Relaxed crystal structures

LiV2OF7 (Imm2), relaxed in r2SCAN+U:
{"group": "Imm2", "cell": {"a": 5.949, "b": 6.4, "c": 6.782}, "sites": [["Li", "2a", 0, 0, 0], ["V", "4c", 0.2428, 0, 0.4607], ["O", "2a", 0, 0, 0.2953], ["F", "2a", 0, 0, 0.6562], ["F", "2b", 0, 0.5, 0.1485], ["F", "2b", 0, 0.5, 0.7821], ["F", "8e", 0.2332, 0.2233, 0.9752]]}

Mn2VF6 (R3), relaxed in r2SCAN+U:
{"group": "R3", "cell": {"a": 5.488, "c": 14.333}, "sites": [["Mn", "3a", 0, 0, 0.287], ["Mn", "3a", 0, 0, 0.99], ["V", "3a", 0, 0, 0.4905], ["F", "9b", 0.075, 0.3617, 0.0607], ["F", "9b", 0.6671, 0.9786, 0.5693]]}

Mn2VOF5 (P1), relaxed in r2SCAN+U:
{"group": "P1", "cell": {"a": 3.194, "b": 4.725, "c": 7.654, "alpha": 99.49, "beta": 101.49, "gamma": 90.61}, "sites": [["Mn", "1a", 0, 0, 0], ["Mn", "1a", 0.3338, 0.2082, 0.6484], ["V", "1a", 0.6484, 0.5761, 0.3461], ["O", "1a", 0.2319, 0.4538, 0.4546], ["F", "1a", 0.0785, 0.7344, 0.1981], ["F", "1a", 0.4162, 0.8654, 0.829], ["F", "1a", 0.5746, 0.2406, 0.1473], ["F", "1a", 0.7614, 0.9505, 0.5039], ["F", "1a", 0.9213, 0.3305, 0.829]]}

V2OF3 (P21), relaxed in r2SCAN+U:
{"group": "P2_1", "cell": {"a": 4.668, "b": 4.71, "c": 6.35, "beta": 90.06}, "sites": [["V", "2a", 0.7847, 0, 0.8862], ["V", "2a", 0.7533, -0.0295, 0.3646], ["O", "2a", 0.0562, 0.2986, 0.8754], ["F", "2a", 0.4532, 0.6946, 0.8747], ["F", "2a", 0.0447, 0.2928, 0.3747], ["F", "2a", 0.4397, 0.669, 0.3749]]}

CrVOF3 (P1), relaxed in r2SCAN+U:
{"group": "P1", "cell": {"a": 3.152, "b": 4.766, "c": 4.785, "alpha": 85.88, "beta": 86.03, "gamma": 87.04}, "sites": [["Cr", "1a", 0, 0, 0], ["V", "1a", 0.4738, 0.4661, 0.5334], ["O", "1a", 0.0035, 0.2913, 0.6995], ["F", "1a", 0.4562, 0.7676, 0.7983], ["F", "1a", 0.547, 0.2189, 0.218], ["F", "1a", 0.9774, 0.6917, 0.3189]]}

Mn2VF6 (C2/m), relaxed in r2SCAN+U:
{"group": "C2/m", "cell": {"a": 15.989, "b": 3.366, "c": 4.135, "beta": 104.69}, "sites": [["V", "2a", 0, 0, 0], ["Mn", "4i", 0.6729, 0, 0.6646], ["F", "4i", 0.5612, 0, 0.8535], ["F", "4i", 0.1058, 0, 0.4126], ["F", "4i", 0.266, 0, 0.7758]]}
